Relaxed structures from a DFT study of a Si dangling bond (backed by two Si and one O) near the interface of HfSiO4 on Si(001)

They can include metastable forms and reference structures, such as a clean host or a free molecule. Learned potentials proposed many of the starting structures, and made any amorphous part.

A reaction's end (H4Hf19O88Si123), relaxed in r2SCAN:
234
Lattice="10.8885 0 0 0 10.8885 0 -1.2979 0.0441 32.6726" pbc="T T T"
O 9.194 1.441 0.087
O 3.582 6.806 0.059
O 1.13 3.856 0.154
Si 2.466 2.796 0.326
Si 4.814 5.753 0.428
Si 5.661 10.257 0.433
Si 0.261 5.2 0.461
Si 10.332 0.405 0.646
Si 8.08 2.528 0.609
Si 7.461 8.657 0.624
Si 2.538 7.905 0.717
Si 9.303 4.207 1.72
Si 6.477 1.252 1.755
Si 1.038 1.669 1.845
Si 3.786 4.095 1.819
Si 6.448 6.876 1.771
Si 3.879 9.493 1.82
Si 9.215 9.604 1.876
Si 1.101 6.717 2.061
H 1.278 0.239 2.525
Si 5.178 2.716 3.1
Si 7.869 5.5 3.081
Si 10.563 8.174 3.212
Si 7.856 0.035 3.265
Si 10.557 2.887 3.282
Si 2.521 5.404 3.347
Si 5.14 8.133 3.283
Si 2.604 10.726 3.352
Si 6.556 4.081 4.483
Si 3.809 1.443 4.564
Si 9.236 1.42 4.582
Si 9.182 6.825 4.556
Si 1.077 9.461 4.628
Si 6.5 9.54 4.609
Si 1.076 4.124 4.672
Si 3.82 6.803 4.68
Si 5.133 0.028 5.943
Si 10.618 0.034 5.918
Si 7.883 2.765 5.937
Si 5.219 5.42 5.935
Si 2.419 2.725 5.981
Si 10.569 5.497 5.955
Si 2.443 8.152 6.018
Si 7.859 8.175 5.96
Si 1.072 1.355 7.34
Si 6.515 1.395 7.287
Si 3.82 4.093 7.296
Si 9.235 4.114 7.325
Si 1.045 6.818 7.338
Si 6.527 6.798 7.34
Si 3.79 9.56 7.343
Si 9.249 9.551 7.278
Si 7.876 0.015 8.632
Si 2.439 5.452 8.648
Si 2.43 0.014 8.718
Si -0.292 2.74 8.681
Si 5.169 2.745 8.663
Si 7.889 5.457 8.714
Si -0.296 8.204 8.67
Si 5.154 8.176 8.688
Si 3.825 1.397 10.031
Si 9.208 1.369 10.02
Si 1.101 4.102 10.027
Si 3.768 6.814 10.04
Si 9.25 6.847 10.045
Si 6.542 9.545 10.031
Si 6.506 4.091 10.061
Si 1.06 9.526 10.06
Si 5.183 0.032 11.382
Si 7.844 2.699 11.415
Si 2.492 2.773 11.387
Si -0.256 5.484 11.37
Si 5.137 5.469 11.404
Si 2.417 8.163 11.43
Si 7.884 8.186 11.421
Si -0.324 10.894 11.375
Si 1.099 1.375 12.631
Si 9.242 4.112 12.661
Si 3.827 9.554 12.718
Si 6.484 1.352 12.845
Si 3.826 4.12 12.827
Si 1.065 6.801 12.824
Si 6.49 6.828 12.765
Si 9.228 9.556 12.8
Si -0.234 2.754 13.928
Si 2.436 0.037 14.005
Si 7.849 5.398 14.043
Si 5.164 8.243 14.142
Si 5.149 2.744 14.241
Si 2.465 5.473 14.205
Si -0.325 8.171 14.165
Si 7.844 10.862 14.21
Si 9.312 1.448 15.293
Si 1.05 4.035 15.42
Si 9.082 6.821 15.433
Si 1.146 9.561 15.403
Si 3.662 1.378 15.506
Si 6.599 4.072 15.578
Si 3.851 6.871 15.552
Si 6.517 9.494 15.686
Si -0.136 0.191 16.606
Si -0.502 5.303 16.586
Si 5.619 5.874 16.716
Si 8.356 2.965 16.797
Si 2.731 8.526 16.827
Si 4.892 10.789 16.825
Si 2.006 2.442 16.889
Si 7.317 7.543 16.89
O 9.358 4.202 17.25
O 0.893 1.27 17.369
O 3.844 9.639 17.524
H 9.973 10.334 17.623
O 0.318 6.184 17.674
O 5.35 0.818 18.111
O 8.201 2.039 18.101
H 5.245 5.518 18.107
O 2.062 8.213 18.288
O 2.367 2.981 18.371
O 7.623 7.539 18.502
Hf 0.571 7.169 19.317
O 3.14 0.644 19.619
Si 4.773 1 19.607
O -0.321 0.453 19.84
O 9.902 8.567 19.774
Hf 3.184 9.418 19.902
Hf 8.829 1.723 19.961
Hf 1.507 2.099 19.987
O 9.8 5.888 20.008
O -0.124 3.264 20.149
O 4.145 7.734 20.086
O 5.08 2.449 20.227
O 4.323 5.048 20.249
O 7.498 0.389 20.302
O 1.935 6.253 20.326
O 1.259 9.215 20.349
O 8.312 3.639 20.447
Hf 8.23 7.293 20.37
Si -0.241 9.845 20.513
O 5.19 10.539 20.475
Si 9.702 4.391 20.722
Si 3.507 6.372 20.735
Si 4.234 3.621 21.007
O 2.693 3.171 21.095
O 7.587 8.992 21.276
Si 6.611 10.366 21.446
O 7.034 6.229 21.657
O 1.379 0.95 21.891
O 9.328 1.662 22.108
O 3.16 9.762 22.056
O -0.637 9.907 22.075
O 9.945 4.734 22.297
O 3.615 6.574 22.316
O 9.285 7.364 22.348
O 4.898 3.882 22.497
O 5.726 9.25 22.612
Si 2.659 0.297 22.72
O 6.907 0.575 22.655
O 3.831 1.352 22.919
Si 8.015 1.672 23.126
Si 9.651 6.039 23.224
Hf 7.337 8.008 23.202
Hf -0.19 0.396 23.322
Hf 6.545 5.042 23.331
Hf 4.122 8.193 23.331
O 7.338 3.118 23.366
O 5.728 6.97 23.905
O 2.07 7.996 24.02
O 8.239 5.907 24.058
O 1.845 10.904 24.109
Hf 4.572 2.683 24.196
O 0.033 6.188 24.185
O 8.9 0.998 24.356
O 7.837 9.145 24.665
Si 1.338 6.818 24.88
O 5.693 1.317 25.007
O -0.239 10.021 24.96
O 5.618 4.388 25.161
O 2.434 5.659 25.199
O 3.963 9.209 25.169
O 3.009 3.109 25.325
Hf 1.739 9.431 25.733
Hf 8.859 10.322 25.807
Si 2.528 4.388 26.2
O 0.966 7.673 26.205
Si 5.913 1.107 26.572
Si 4.525 9.28 26.692
O 7.443 0.677 26.923
O 1.071 4.267 26.929
O -1.057 1.173 26.958
O 5.659 8.187 27.067
O 5.046 10.749 27.063
Hf 5.715 4.434 27.21
O 1.188 10.61 27.237
O 5.635 2.505 27.296
O 3.594 4.621 27.429
O 8.979 9.169 27.411
O 3.158 9.109 27.528
O 7.633 4.729 27.729
Si 0.203 0.771 27.835
O 1.135 2.005 28.405
O 5.182 6.16 28.634
Si 5.794 7.667 28.625
Hf 8.401 1.103 28.684
Hf 0.608 4.086 28.776
O 9.571 3.212 28.879
Si 8.47 8.892 28.911
Si 8.656 4.61 28.978
O -0.912 5.617 29.049
O 7.377 7.683 29.007
O 3.571 0.853 29.056
O -0.601 0.309 29.2
O 5.267 3.827 29.519
O 7.835 10.27 29.469
Si 2.333 1.692 29.575
O 1.628 5.712 29.626
O 4.897 8.583 29.586
Hf 3.684 5.054 29.688
Hf 3.329 9.79 29.668
O 7.174 2.085 29.794
O -1.091 8.504 29.828
O 2.437 3.311 29.853
O 1.608 8.742 29.932
O 7.734 4.566 30.323
Si 6.552 3.421 30.419
Hf 0.195 7.012 30.385
O 1.619 0.597 30.557
Hf 0.189 10.087 30.739
O 3.979 5.396 31.576
O 3.865 10.254 31.566
O -0.884 6.059 31.723
H 6.585 8.297 31.927
O 6.093 3.234 31.951
O -1.061 10.796 32.029
O 0.39 8.431 32.069

A reaction's end (H4Hf19O88Si123), relaxed in HSE06:
234
Lattice="10.8885 0 0 0 10.8885 0 -1.2979 0.0441 32.6726" pbc="T T T"
O 1.197 3.937 0.102
O 3.596 6.816 0.102
O 9.251 1.426 0.167
Si 4.825 5.771 0.449
Si 0.248 5.226 0.477
Si 5.624 10.246 0.465
Si 8.11 2.499 0.642
Si 10.352 0.344 0.711
Si 2.55 7.925 0.737
Si 7.427 8.656 0.651
Si 2.275 2.886 0.771
Si 9.327 4.182 1.746
Si 6.483 1.239 1.775
Si 6.449 6.872 1.808
Si 3.845 4.152 1.918
Si 3.842 9.527 1.869
Si 9.186 9.573 1.904
Si 1.04 1.412 2.065
Si 1.102 6.73 2.075
Si 7.888 5.489 3.099
Si 5.192 2.685 3.159
Si 10.556 8.174 3.236
Si 2.468 10.884 3.243
Si 7.852 0.029 3.292
Si 10.577 2.848 3.302
Si 5.123 8.149 3.291
Si 2.506 5.431 3.396
Si 6.563 4.086 4.505
Si 3.808 1.386 4.584
Si 9.222 1.427 4.611
Si 9.19 6.817 4.575
Si 1.08 9.525 4.579
Si 6.498 9.532 4.628
Si 1.08 4.103 4.693
Si 3.821 6.828 4.707
Si 10.612 0.033 5.921
Si 5.218 5.428 5.946
Si 5.145 0.024 5.965
Si 2.444 2.71 5.986
Si 7.876 2.771 5.96
Si 10.575 5.49 5.965
Si 2.422 8.197 5.993
Si 7.862 8.168 5.97
Si 1.074 1.356 7.338
Si 6.517 1.393 7.303
Si 3.822 4.094 7.3
Si 9.239 4.115 7.337
Si 1.052 6.837 7.324
Si 6.529 6.798 7.348
Si 3.788 9.561 7.345
Si 9.251 9.553 7.281
Si 7.883 0.015 8.637
Si 2.442 5.465 8.636
Si 2.43 0.016 8.716
Si -0.286 2.738 8.682
Si 5.17 2.748 8.667
Si 7.89 5.457 8.719
Si -0.294 8.204 8.666
Si 5.151 8.177 8.687
Si 3.823 1.4 10.027
Si 9.214 1.369 10.02
Si 1.106 4.11 10.013
Si 3.769 6.815 10.036
Si 9.253 6.851 10.041
Si 6.542 9.547 10.025
Si 6.509 4.091 10.062
Si 1.062 9.526 10.055
Si 5.184 0.035 11.371
Si 7.848 2.698 11.41
Si 2.493 2.781 11.377
Si -0.252 5.486 11.357
Si 5.139 5.47 11.397
Si 2.42 8.164 11.422
Si 7.886 8.189 11.412
Si -0.32 10.894 11.37
Si 1.102 1.379 12.619
Si 9.246 4.115 12.647
Si 3.832 9.556 12.704
Si 6.485 1.352 12.833
Si 3.83 4.121 12.816
Si 1.068 6.8 12.81
Si 6.493 6.83 12.752
Si 9.228 9.557 12.789
Si -0.233 2.757 13.912
Si 2.445 0.042 13.986
Si 7.853 5.4 14.025
Si -0.322 8.169 14.144
Si 5.17 8.246 14.125
Si 5.154 2.746 14.225
Si 2.469 5.475 14.19
Si 7.841 10.859 14.196
Si 9.309 1.448 15.271
Si 1.054 4.037 15.4
Si 9.085 6.822 15.412
Si 1.153 9.558 15.372
Si 3.669 1.382 15.489
Si 3.86 6.875 15.529
Si 6.608 4.074 15.556
Si 6.517 9.49 15.673
Si -0.132 0.187 16.565
Si -0.5 5.304 16.561
Si 5.628 5.877 16.688
Si 8.36 2.965 16.778
Si 2.737 8.531 16.804
Si 4.893 10.791 16.813
Si 2.005 2.437 16.863
Si 7.325 7.542 16.874
O 9.362 4.202 17.215
O 0.9 1.26 17.316
O 3.841 9.646 17.507
H 9.989 10.333 17.593
O 0.307 6.181 17.659
O 5.348 0.813 18.103
O 8.212 2.055 18.092
H 5.245 5.515 18.074
O 2.071 8.21 18.262
O 2.35 2.965 18.351
O 7.638 7.535 18.485
Hf 0.585 7.167 19.292
O 3.153 0.65 19.619
Si 4.783 1.003 19.601
O -0.323 0.452 19.825
O 9.917 8.562 19.764
Hf 3.195 9.422 19.882
Hf 8.832 1.728 19.95
Hf 1.523 2.11 19.985
O 9.814 5.888 20.006
O 4.15 7.738 20.065
O 5.086 2.453 20.218
O -0.116 3.263 20.152
O 7.499 0.399 20.302
O 4.341 5.056 20.251
O 1.952 6.258 20.302
O 1.27 9.223 20.319
O 8.329 3.643 20.445
Hf 8.243 7.295 20.355
Si -0.228 9.846 20.494
O 5.198 10.544 20.469
Si 9.716 4.394 20.719
Si 3.517 6.381 20.72
Si 4.249 3.628 21.003
O 2.71 3.183 21.084
O 7.59 8.991 21.263
Si 6.619 10.367 21.437
O 7.055 6.234 21.658
O 1.384 0.955 21.882
O 3.167 9.768 22.048
O 9.328 1.657 22.103
O -0.617 9.907 22.054
O 9.958 4.739 22.292
O 3.618 6.601 22.296
O 9.29 7.365 22.341
O 4.907 3.881 22.495
O 5.736 9.249 22.604
Si 2.659 0.299 22.71
O 6.916 0.567 22.654
O 3.818 1.359 22.93
Si 8.019 1.668 23.12
Si 9.659 6.043 23.214
Hf 7.345 8.007 23.187
Hf -0.189 0.393 23.306
Hf 6.56 5.04 23.324
Hf 4.132 8.2 23.33
O 7.341 3.109 23.364
O 5.737 6.966 23.887
O 8.252 5.905 24.049
O 2.087 7.99 24.032
O 1.838 10.897 24.09
Hf 4.563 2.69 24.2
O 0.043 6.192 24.172
O 8.906 0.995 24.347
O 7.853 9.13 24.661
Si 1.336 6.821 24.885
O 5.665 1.319 25.022
O -0.241 10.031 24.951
O 5.625 4.385 25.163
O 2.426 5.666 25.227
O 3.962 9.214 25.178
O 3.007 3.126 25.332
Hf 1.732 9.438 25.721
Hf 8.856 10.319 25.798
Si 2.523 4.391 26.217
O 0.949 7.686 26.194
Si 5.905 1.103 26.58
Si 4.512 9.28 26.704
O 7.436 0.673 26.919
O 1.072 4.267 26.948
O -1.068 1.174 26.966
O 5.632 8.174 27.079
O 5.048 10.743 27.082
Hf 5.71 4.427 27.212
O 1.192 10.643 27.205
O 5.634 2.501 27.306
O 3.59 4.611 27.45
O 8.975 9.18 27.415
O 3.147 9.118 27.536
O 7.625 4.72 27.742
Si 0.199 0.774 27.829
O 1.119 2.01 28.413
O 5.18 6.144 28.648
Si 5.785 7.654 28.63
Hf 8.401 1.093 28.68
Hf 0.592 4.091 28.789
O 9.562 3.206 28.887
Si 8.467 8.893 28.911
Si 8.641 4.594 28.99
O 7.369 7.69 29
O 3.522 0.84 29.086
O -0.927 5.601 29.073
O -0.595 0.296 29.192
O 7.841 10.267 29.476
Si 2.295 1.691 29.593
O 5.252 3.813 29.561
O 4.89 8.56 29.599
Hf 3.677 5.038 29.713
O 1.61 5.71 29.654
Hf 3.34 9.777 29.69
O 7.173 2.076 29.787
O -1.096 8.502 29.831
O 2.399 3.304 29.897
O 1.603 8.783 29.94
O 7.723 4.548 30.333
Si 6.551 3.397 30.437
Hf 0.166 7.009 30.412
O 1.562 0.669 30.624
Hf 0.181 10.097 30.755
O 3.963 5.384 31.603
O 3.845 10.258 31.588
O -0.947 6.092 31.743
O 6.127 3.185 31.972
H 6.558 8.298 31.957
O 0.408 8.416 32.068
O -1.042 10.778 32.076
H 1.672 2.23 32.345

A reaction's end (H4Hf19O88Si123), relaxed in HSE06:
234
Lattice="10.8885 0 0 0 10.8885 0 -1.2979 0.0441 32.6726" pbc="T T T"
O 1.141 3.931 0.067
O 3.573 6.796 0.111
O 9.238 1.437 0.201
Si 2.348 2.779 0.35
Si 0.237 5.221 0.459
Si 4.766 5.704 0.467
Si 5.601 10.234 0.46
Si 10.118 0.149 0.572
Si 7.341 8.582 0.638
Si 8.078 2.517 0.663
Si 2.54 7.915 0.746
H 0.315 0.567 1.626
Si 9.319 4.196 1.742
Si 6.459 1.229 1.772
Si 3.734 4.032 1.842
Si 6.391 6.816 1.826
Si 3.835 9.522 1.877
Si 9.078 9.468 1.92
Si 1.093 6.71 2.071
Si 1.365 1.7 2.159
Si 5.164 2.688 3.135
Si 7.877 5.484 3.107
Si 10.561 8.161 3.231
Si 2.52 0.015 3.28
Si 7.832 0.026 3.288
Si 10.579 2.865 3.291
Si 5.111 8.139 3.3
Si 2.509 5.395 3.362
Si 6.546 4.075 4.491
Si 3.85 1.391 4.622
Si 9.235 1.415 4.589
Si 9.185 6.815 4.577
Si 1.074 9.543 4.563
Si 6.491 9.523 4.634
Si 1.079 4.115 4.696
Si 3.8 6.807 4.692
Si 10.611 0.033 5.921
Si 7.877 2.761 5.938
Si 5.21 5.423 5.938
Si 5.165 0.018 5.993
Si 2.444 2.712 5.986
Si 10.574 5.493 5.972
Si 2.415 8.196 5.974
Si 7.862 8.166 5.973
Si 1.075 1.356 7.336
Si 6.536 1.394 7.313
Si 3.821 4.094 7.302
Si 9.233 4.108 7.326
Si 1.052 6.844 7.323
Si 6.523 6.792 7.343
Si 3.781 9.552 7.341
Si 9.251 9.552 7.282
Si 7.892 0.015 8.646
Si 2.442 5.469 8.635
Si 2.429 0.013 8.714
Si -0.288 2.738 8.678
Si 5.173 2.747 8.665
Si 7.887 5.451 8.713
Si -0.294 8.205 8.668
Si 5.148 8.172 8.685
Si 3.824 1.397 10.023
Si 9.22 1.37 10.026
Si 1.104 4.111 10.009
Si 3.77 6.814 10.039
Si 9.25 6.847 10.036
Si 6.54 9.544 10.022
Si 6.509 4.09 10.063
Si 1.062 9.526 10.057
Si 5.184 0.033 11.369
Si 7.849 2.697 11.411
Si 2.493 2.78 11.372
Si -0.253 5.485 11.355
Si 5.139 5.469 11.399
Si 2.42 8.164 11.423
Si 7.884 8.186 11.409
Si -0.316 10.894 11.374
Si 1.106 1.38 12.62
Si 9.247 4.115 12.647
Si 3.833 9.556 12.705
Si 6.485 1.35 12.832
Si 3.829 4.119 12.815
Si 1.067 6.798 12.809
Si 6.494 6.829 12.753
Si 9.228 9.554 12.787
Si -0.231 2.757 13.913
Si 2.447 0.042 13.988
Si 7.854 5.399 14.026
Si -0.323 8.168 14.143
Si 5.17 8.246 14.126
Si 5.154 2.744 14.224
Si 2.469 5.474 14.189
Si 7.841 10.857 14.195
Si 9.309 1.447 15.269
Si 1.055 4.037 15.401
Si 9.086 6.822 15.414
Si 1.154 9.557 15.371
Si 3.67 1.382 15.491
Si 3.86 6.875 15.53
Si 6.608 4.073 15.556
Si 6.518 9.489 15.674
Si -0.132 0.186 16.563
Si -0.499 5.303 16.562
Si 5.628 5.876 16.689
Si 8.36 2.964 16.778
Si 2.737 8.53 16.805
Si 4.894 10.79 16.814
Si 2.005 2.437 16.863
Si 7.326 7.542 16.876
O 9.362 4.2 17.215
O 0.9 1.259 17.313
O 3.841 9.646 17.507
H 9.989 10.332 17.592
O 0.307 6.181 17.661
O 5.349 0.812 18.105
O 8.213 2.054 18.092
H 5.244 5.513 18.074
O 2.071 8.211 18.263
O 2.349 2.964 18.352
O 7.639 7.534 18.486
Hf 0.586 7.167 19.293
O 3.154 0.651 19.621
Si 4.785 1.004 19.603
O -0.321 0.452 19.826
O 9.918 8.562 19.765
Hf 3.196 9.423 19.884
Hf 8.834 1.728 19.951
Hf 1.524 2.111 19.989
O 9.814 5.889 20.008
O 4.15 7.739 20.066
O 5.088 2.454 20.22
O -0.114 3.264 20.154
O 7.501 0.4 20.304
O 4.343 5.057 20.253
O 1.953 6.258 20.302
O 1.272 9.222 20.321
O 8.33 3.644 20.445
Hf 8.243 7.295 20.357
Si -0.227 9.846 20.496
O 5.2 10.545 20.471
Si 9.717 4.394 20.721
Si 3.518 6.382 20.721
Si 4.251 3.629 21.005
O 2.712 3.184 21.086
O 7.592 8.992 21.264
Si 6.621 10.369 21.44
O 7.056 6.235 21.66
O 1.387 0.957 21.884
O 3.168 9.77 22.049
O 9.33 1.657 22.103
O -0.615 9.908 22.056
O 9.958 4.74 22.294
O 3.618 6.602 22.297
O 9.292 7.367 22.342
O 4.909 3.883 22.498
O 5.738 9.251 22.606
Si 2.662 0.301 22.712
O 6.919 0.569 22.655
O 3.82 1.362 22.933
Si 8.022 1.67 23.121
Si 9.66 6.045 23.216
Hf 7.347 8.009 23.189
Hf -0.187 0.395 23.308
Hf 6.561 5.041 23.328
Hf 4.133 8.201 23.331
O 7.346 3.113 23.364
O 5.738 6.968 23.889
O 2.089 7.991 24.035
O 8.253 5.909 24.052
O 1.84 10.899 24.092
Hf 4.562 2.694 24.203
O 0.044 6.195 24.173
O 8.909 0.998 24.349
O 7.856 9.133 24.661
Si 1.336 6.823 24.887
O 5.668 1.326 25.024
O -0.239 10.034 24.953
O 5.627 4.386 25.166
O 2.423 5.666 25.229
O 3.964 9.216 25.176
O 3.007 3.127 25.337
Hf 1.734 9.439 25.723
Hf 8.858 10.323 25.799
Si 2.525 4.394 26.223
O 0.949 7.689 26.195
Si 5.908 1.107 26.582
Si 4.516 9.282 26.702
O 7.441 0.68 26.919
O -1.063 1.175 26.97
O 1.077 4.267 26.959
O 5.631 8.172 27.078
O 5.056 10.743 27.079
Hf 5.711 4.431 27.218
O 1.193 10.64 27.212
O 5.639 2.503 27.31
O 3.596 4.619 27.448
O 8.972 9.184 27.416
O 3.147 9.123 27.531
Si 0.203 0.774 27.835
O 7.626 4.724 27.75
O 1.123 2.006 28.424
Si 5.781 7.66 28.633
Hf 8.404 1.099 28.681
O 5.179 6.15 28.659
Hf 0.597 4.085 28.799
O 9.561 3.204 28.888
Si 8.465 8.898 28.913
Si 8.644 4.593 28.997
O 7.365 7.698 29.005
O 3.545 0.85 29.082
O -0.924 5.598 29.082
O -0.595 0.297 29.197
O 7.839 10.272 29.478
Si 2.312 1.691 29.596
O 5.261 3.819 29.561
O 4.885 8.574 29.594
Hf 3.678 5.039 29.723
O 1.608 5.706 29.664
Hf 3.329 9.788 29.68
O 7.178 2.072 29.803
O -1.096 8.503 29.828
O 2.418 3.307 29.876
O 1.59 8.771 29.927
O 7.728 4.545 30.341
Si 6.554 3.398 30.441
Hf 0.16 7.006 30.413
O 1.592 0.623 30.593
Hf 0.196 10.085 30.744
O 3.944 5.367 31.615
O 3.837 10.245 31.582
O -0.972 6.131 31.749
O 6.123 3.186 31.976
H 6.521 8.243 31.956
O -1.138 10.733 32.016
O 0.415 8.436 32.077
